Relaxed surfaces of MgTeSr2O6 (I4/m)

Miller indices refer to the conventional cell with roughly a = 5.6 Å, c = 8.0 Å. A slab's termination, or an adsorbate's site, needn't be the most stable one. Unless it was free, the lattice is the bulk crystal's, which may come from another functional.

A (101) slab (6 Mg, 36 O, 12 Sr and 6 Te atoms), relaxed in r2SCAN:
60
Lattice="5.5811 0 0 0 9.7432 0 0 0 29.1242" pbc="T T F"
Mg 5.46 9.738 8.205
O 3.696 9.322 8.599
O 0.237 1.668 8.908
O 3.048 6.618 8.906
O 1.109 8.539 8.867
O 4.184 3.936 8.952
O 1.338 4.166 9.005
Sr 5.558 6.282 8.971
Sr 2.769 1.943 9.055
Te 2.747 8.18 9.87
Te 0.011 3.291 9.997
O 2.531 0.029 10.947
Sr 2.79 4.957 11.015
O 4.298 7.724 10.974
O 4.33 2.322 11.1
O 5.403 4.859 11.149
O 1.605 7.237 11.136
O 1.403 2.637 11.161
Sr 0.025 0.089 11.293
Mg 2.793 1.701 12.31
Mg 0.002 6.57 12.268
O 4.135 0.654 13.439
O 1.247 0.995 13.447
Sr 0.005 3.349 13.415
O 3.994 5.92 13.414
Sr 2.789 8.16 13.364
O 2.971 3.381 13.466
O 1.304 5.551 13.516
O 0.191 8.248 13.479
Te 0 0.076 14.562
Te 2.791 4.948 14.562
O 5.39 1.647 15.645
O 4.277 4.345 15.608
O 1.587 3.976 15.711
O 2.61 6.514 15.659
Sr 5.576 6.547 15.709
O 4.334 8.901 15.678
O 1.446 9.242 15.685
Sr 2.792 1.735 15.76
Mg 2.788 8.195 16.814
Mg 5.579 3.326 16.856
Sr 5.556 0.063 17.831
O 3.976 2.659 17.989
O 0.178 5.037 17.975
O 4.178 7.258 17.963
O 1.251 7.574 18.024
O 1.283 2.171 18.15
Sr 2.791 4.939 18.109
O 3.05 0.123 18.177
Te 5.57 6.604 19.127
Te 2.835 1.716 19.255
O 4.243 5.73 20.119
Sr 2.813 7.953 20.069
O 2.534 3.278 20.218
Sr 0.024 3.613 20.154
O 1.397 5.96 20.172
O 5.344 8.227 20.217
O 4.472 1.356 20.257
O 1.885 0.573 20.525
Mg 0.121 0.157 20.919

A (101) slab (3 Mg, 18 O, 6 Sr and 3 Te atoms), relaxed in r2SCAN with the first 10 atoms held:
30
Lattice="5.5811 0 0 -2.7906 4.8716 0 0 0 28.0891" pbc="T T F"
Mg 2.791 1.675 12.275
O 1.16 0.951 13.31
Sr 0 3.311 13.418
O 2.791 3.373 13.462
O 4.053 0.74 13.612
Te 0 0.076 14.562
O -1.263 4.283 15.513
O 0 1.651 15.663
Sr 2.791 1.713 15.706
O 1.631 4.073 15.814
Mg 5.559 0.021 7.921
O 1.151 4.275 8.692
O 0.21 1.702 8.774
O -1.533 3.83 8.834
Sr 2.79 1.645 9.025
Te -0.002 3.278 9.873
O 1.503 2.685 10.916
O -1.218 2.317 11.031
O -0.16 4.856 10.977
Sr -0.005 0.031 11.289
Mg -0.009 3.352 16.919
O 3.928 2.67 17.879
O 2.891 0.196 17.972
O 1.257 2.351 18.097
Sr -0.014 0.11 18.22
Te 2.771 1.745 19.164
O 4.303 1.182 20.105
O 1.594 0.735 20.239
O 2.593 3.327 20.178
Sr 0.002 3.364 20.296

A (001) slab (3 Mg, 18 O, 6 Sr and 3 Te atoms), relaxed in r2SCAN with the first 10 atoms held:
30
Lattice="5.5811 0 0 0 5.5811 0 0 0 25.4585" pbc="T T F"
O 2.791 2.791 11.693
O 0 0 11.844
Sr 2.791 0 11.769
Sr 0 2.791 11.769
Te 0 0 13.765
O 4.053 1.16 13.765
O 1.16 1.528 13.765
Mg 2.791 2.791 13.765
O 4.421 4.053 13.765
O 1.528 4.421 13.765
O 0 0 7.631
O 2.791 2.791 7.825
Sr 2.791 0 7.888
Sr 0 2.791 7.888
Mg 0 0 9.655
O 1.634 1.265 9.773
O 4.316 1.634 9.773
Te 2.791 2.791 9.771
O 1.265 3.948 9.773
O 3.948 4.316 9.773
O 0 0 15.704
Sr 2.791 0 15.811
Sr 0 2.791 15.811
O 2.791 2.791 15.767
Te 2.791 2.791 17.634
Mg 0 0 17.747
O 1.499 1.415 17.722
O 4.166 1.499 17.722
O 1.415 4.082 17.722
O 4.082 4.166 17.722

A (110) slab (3 Mg, 18 O, 6 Sr and 3 Te atoms), relaxed in r2SCAN with the first 10 atoms held:
30
Lattice="5.6143 0 0 -0.0661 5.6139 0 0 0 25.5993" pbc="T T F"
O 2.591 2.622 11.646
Sr 2.807 0 11.719
Sr -0.033 2.807 11.719
O 0.183 0.185 11.792
O 4.212 4.262 13.432
Te 0 0 13.693
O 4.248 1.35 13.693
Mg 2.774 2.807 13.693
O 1.3 4.264 13.693
O 1.336 1.352 13.953
O 5.323 5.386 7.647
O 2.916 2.951 7.818
Sr 5.553 2.966 7.912
Sr 2.901 5.587 7.912
O 1.436 1.453 9.498
Mg 0.019 0.019 9.646
Te 2.764 2.797 9.742
O 4.139 1.457 9.755
O 1.408 4.156 9.755
O 4.105 4.153 9.975
O 5.377 5.441 15.614
Sr 2.8 0.008 15.714
Sr -0.025 2.8 15.714
O 2.945 2.98 15.675
O 1.451 1.468 17.466
Te 2.793 2.826 17.529
O 4.113 1.459 17.569
O 1.41 4.13 17.569
Mg 5.521 5.587 17.64
O 4.084 4.133 17.884

A (112) slab (4 Mg, 24 O, 8 Sr and 4 Te atoms), relaxed in r2SCAN with the first 16 atoms held:
40
Lattice="5.6143 0 0 0 7.8929 0 0 0 26.5241" pbc="T T F"
O 0.183 2.046 11.673
Mg 0 0 11.859
Sr 2.807 1.973 11.859
Te 0 3.946 11.859
Sr 2.807 5.92 11.859
O 5.431 5.847 12.044
O 4.278 3.686 13.21
O 1.366 3.946 13.209
O 1.474 0 13.315
O 4.176 0.26 13.314
O 3.023 5.993 14.48
Te 2.84 0 14.665
Sr 0.033 1.973 14.665
Mg 2.84 3.946 14.665
Sr 0.033 5.92 14.665
O 2.657 1.9 14.851
O 4.241 0.131 7.828
O 1.317 7.876 7.835
O 2.939 5.892 8.966
Sr 5.567 6.19 9.022
Te 2.786 7.882 8.961
Sr 0.002 1.715 9.083
O 2.646 1.997 9.178
Mg 2.78 3.966 9.317
O 4.113 0.009 10.446
O 1.475 7.718 10.444
O 4.276 3.919 10.496
O 1.271 4.229 10.46
O 4.178 0.027 16.028
O 4.341 3.938 16.078
O 1.365 4.122 16.08
O 1.569 7.61 16.064
Mg 0.06 7.874 17.207
O 0.194 1.949 17.346
Sr 2.838 2.232 17.441
Sr 2.888 5.649 17.502
Te 0.054 3.957 17.563
O 5.515 5.947 17.558
O 4.213 3.815 18.696
O 1.523 3.963 18.689

A (211) slab (10 Mg, 60 O, 20 Sr and 10 Te atoms), relaxed in r2SCAN:
100
Lattice="5.6143 0 0 0.1982 18.5994 0 0 0 27.3116" pbc="T T F"
Te 2.856 3.226 7.393
O 2.943 1.477 7.968
O 2.3 12.974 8.136
O 3.817 12.969 8.284
O 5.681 18.007 8.35
O 1.389 3.677 8.441
Sr 3.09 17.73 8.408
O 4.221 3.811 8.506
O 2.851 8.695 8.463
Sr 0.19 8.688 8.569
Mg 0.093 5.149 9.061
Mg 2.988 14.53 9.095
O 1.593 15.882 9.193
O 1.627 6.378 9.408
O 4.439 6.624 9.353
O 0.28 10.829 9.365
Sr 2.952 11.007 9.439
Sr 5.615 1.656 9.492
O 4.43 15.8 9.466
Sr 0.213 13.158 9.793
Te 2.949 7.626 10.027
Te 0.241 16.99 9.957
O 1.65 18.288 10.474
O 4.481 18.218 10.697
Sr 2.874 4.343 10.776
O 4.244 8.848 10.817
O 5.588 4.461 10.879
O 1.529 8.664 10.86
O 2.671 13.791 10.866
Mg 0.146 10.259 11.253
Mg 2.832 0.826 11.445
O 1.426 2.314 11.548
O 4.375 11.76 11.629
O 4.299 2.25 11.676
O 3.047 6.611 11.697
O 0.402 16.204 11.681
Sr 0.088 6.85 11.885
O 1.704 11.452 11.863
Sr 3.044 16.102 11.902
Te 0.071 3.379 12.445
Te 2.964 12.773 12.433
Sr 2.924 9.35 12.961
O 1.435 4.555 13.126
O 4.237 14.033 13.125
Sr 0.257 18.502 13.126
O 2.634 0.162 13.242
O 4.328 4.475 13.253
O 5.64 9.589 13.295
O 1.599 13.783 13.331
Mg 2.906 5.95 13.656
Mg 0.198 15.25 13.656
O 0.173 2.311 14.016
O 4.412 16.716 13.981
O 1.484 7.426 14.058
O 3.179 11.738 14.07
O 4.377 7.346 14.185
Sr 0.139 11.997 14.186
O 1.773 16.467 14.187
Sr 2.888 2.55 14.35
Te 0.127 8.522 14.867
Te 3.047 17.726 14.878
O 4.109 0.449 15.449
Sr 0.11 5.051 15.427
Sr 2.966 14.398 15.41
O 2.765 5.289 15.615
O 1.514 9.651 15.636
O 5.609 14.296 15.631
O 1.438 0.14 15.683
O 4.387 9.586 15.763
Mg 2.981 11.075 15.867
Mg 0.052 1.642 16.059
O 0.224 7.439 16.432
O 3.339 16.709 16.445
O 1.569 3.053 16.495
O 4.283 3.236 16.451
Sr 2.938 7.558 16.536
O 1.529 12.282 16.614
O 4.36 12.212 16.837
Te 2.863 4.274 17.285
Te 0.155 13.51 17.355
Sr 5.798 17.342 17.519
Sr 0.198 10.245 17.82
O 1.581 14.7 17.846
Sr 2.861 0.893 17.872
O 5.532 1.072 17.946
O 4.185 5.522 17.903
O 1.373 5.277 17.959
O 4.417 14.617 18.119
Mg 3.023 15.97 18.217
Mg 0.106 6.751 18.251
Sr 5.622 3.213 18.743
O 2.962 3.206 18.848
O 1.591 8.089 18.806
O 4.423 8.224 18.871
Sr 2.921 12.77 18.904
O 0.33 12.493 18.962
O 2.194 17.531 19.027
O 3.711 17.525 19.176
O 2.87 10.424 19.344
Te 2.957 8.675 19.918

A (114) slab (6 Mg, 36 O, 12 Sr and 6 Te atoms), relaxed in r2SCAN with the first 29 atoms held:
60
Lattice="7.8929 0 0 3.9465 8.8455 0 0 0 26.8798" pbc="T T F"
Sr 1.973 2.662 11.23
Sr 5.92 2.662 11.23
O 8.153 7.15 11.197
O 3.686 7.02 11.263
O 5.847 5.556 12.004
O 3.946 0.867 12.054
Te 3.946 5.324 12.121
Mg 7.893 5.324 12.121
O 7.893 0.935 12.188
O 9.939 5.092 12.238
O 7.633 3.498 13.045
O 4.207 3.628 12.979
Sr 5.92 7.986 13.012
Sr 9.866 7.986 13.012
O 1.9 2.035 13.785
O 3.946 6.191 13.835
Mg 3.946 1.803 13.903
Te 7.893 1.803 13.903
O 5.993 1.57 14.02
O 7.893 6.26 13.97
O 0.26 0.107 14.76
Sr 5.92 4.465 14.793
Sr 9.866 4.465 14.793
O 7.633 8.822 14.826
O 7.893 2.67 15.617
O 9.793 7.359 15.567
Mg 3.946 7.127 15.684
Te 7.893 7.127 15.684
O 3.946 2.738 15.752
O 7.816 5.217 7.705
O 1.966 3.756 8.534
O 5.975 3.548 8.649
Te 7.921 3.622 8.633
Mg 3.947 3.363 8.74
O 7.899 7.861 8.714
O 8.05 1.906 9.379
Sr 6.155 6.241 9.5
Sr 9.699 6.27 9.469
O 3.764 1.758 9.644
Te 3.967 0.018 10.292
O 5.902 0.139 10.314
O 7.919 4.443 10.329
O 3.962 4.544 10.344
Mg 7.895 0.118 10.434
O 5.956 8.612 10.479
O 5.999 6.86 15.747
O 3.764 5.239 16.49
Sr 5.809 0.93 16.6
O 8.188 5.451 16.575
Sr 2.059 0.907 16.669
Mg 7.912 3.687 17.235
O 5.939 3.799 17.411
O 7.864 7.929 17.419
O 1.945 3.43 17.55
Te 3.925 3.576 17.555
O 3.964 7.972 17.578
Sr 5.666 6.324 18.14
Sr 10.098 6.383 18.105
O 4.101 1.858 18.238
O 3.909 4.774 19.033
